Relaxed structures from a DFT study of Ruddlesden-Popper Sr2TiO4 with 1 La for Sr and 1 Al for Ti in 4 formula units; lowest arrangement found, stress-free

They can include metastable forms, forms that only their symmetry keeps from distorting, and reference structures, such as a clean host or a free molecule. Many lattices were held, and may come from another functional. Learned potentials proposed many of the starting structures, and made any amorphous part.

A crystal, started in the Ruddlesden–Popper n = 1 structure (AlLaSr7Ti3O16), relaxed in PBEsol with the lattice free:
{"group": "Pmm2", "cell": {"a": 5.426, "b": 5.433, "c": 12.492}, "sites": [["Al", "1a", 0, 0, 0.4995], ["La", "1c", 0.5, 0, 0.642], ["O", "1a", 0, 0, 0.3446], ["O", "1a", 0, 0, 0.6598], ["O", "1b", 0, 0.5, 0.1592], ["O", "1b", 0, 0.5, 0.8433], ["O", "1c", 0.5, 0, 0.1588], ["O", "1c", 0.5, 0, 0.8327], ["O", "1d", 0.5, 0.5, 0.3422], ["O", "1d", 0.5, 0.5, 0.6627], ["O", "4i", 0.251, 0.2451, 0.5043], ["O", "4i", 0.2513, 0.249, 0], ["Sr", "1a", 0, 0, 0.1505], ["Sr", "1a", 0, 0, 0.8538], ["Sr", "1b", 0, 0.5, 0.3586], ["Sr", "1b", 0, 0.5, 0.6441], ["Sr", "1c", 0.5, 0, 0.3577], ["Sr", "1d", 0.5, 0.5, 0.1468], ["Sr", "1d", 0.5, 0.5, 0.8555], ["Ti", "1b", 0, 0.5, 0.9997], ["Ti", "1c", 0.5, 0, 0.0047], ["Ti", "1d", 0.5, 0.5, 0.4979]]}

A crystal, started in the Ruddlesden–Popper n = 1 structure (AlLaSr7Ti3O16), relaxed in r2SCAN+rVV10 with the lattice free:
{"group": "Pmm2", "cell": {"a": 5.43, "b": 5.437, "c": 12.55}, "sites": [["Al", "1a", 0, 0, 0.499], ["La", "1c", 0.5, 0, 0.6422], ["O", "1a", 0, 0, 0.3453], ["O", "1a", 0, 0, 0.6591], ["O", "1b", 0, 0.5, 0.159], ["O", "1b", 0, 0.5, 0.8436], ["O", "1c", 0.5, 0, 0.1585], ["O", "1c", 0.5, 0, 0.8337], ["O", "1d", 0.5, 0.5, 0.3427], ["O", "1d", 0.5, 0.5, 0.6623], ["O", "4i", 0.2505, 0.2449, 0.504], ["O", "4i", 0.2512, 0.2491, 0.0002], ["Sr", "1a", 0, 0, 0.1509], ["Sr", "1a", 0, 0, 0.8537], ["Sr", "1b", 0, 0.5, 0.3585], ["Sr", "1b", 0, 0.5, 0.6441], ["Sr", "1c", 0.5, 0, 0.3574], ["Sr", "1d", 0.5, 0.5, 0.1472], ["Sr", "1d", 0.5, 0.5, 0.8555], ["Ti", "1b", 0, 0.5, 0.9999], ["Ti", "1c", 0.5, 0, 0.0046], ["Ti", "1d", 0.5, 0.5, 0.4977]]}

A crystal, started in the Ruddlesden–Popper n = 1 structure (AlLaSr7Ti3O16), relaxed in LDA with the lattice free:
{"group": "Pmm2", "cell": {"a": 5.374, "b": 5.382, "c": 12.375}, "sites": [["Al", "1a", 0, 0, 0.4993], ["La", "1c", 0.5, 0, 0.6422], ["O", "1a", 0, 0, 0.3443], ["O", "1a", 0, 0, 0.66], ["O", "1b", 0, 0.5, 0.1596], ["O", "1b", 0, 0.5, 0.8428], ["O", "1c", 0.5, 0, 0.1593], ["O", "1c", 0.5, 0, 0.8338], ["O", "1d", 0.5, 0.5, 0.3418], ["O", "1d", 0.5, 0.5, 0.6628], ["O", "4i", 0.2506, 0.245, 0.5041], ["O", "4i", 0.2511, 0.2491, 0], ["Sr", "1a", 0, 0, 0.1505], ["Sr", "1a", 0, 0, 0.8541], ["Sr", "1b", 0, 0.5, 0.3585], ["Sr", "1b", 0, 0.5, 0.6441], ["Sr", "1c", 0.5, 0, 0.3574], ["Sr", "1d", 0.5, 0.5, 0.1468], ["Sr", "1d", 0.5, 0.5, 0.8558], ["Ti", "1b", 0, 0.5, 0.9999], ["Ti", "1c", 0.5, 0, 0.0043], ["Ti", "1d", 0.5, 0.5, 0.4977]]}
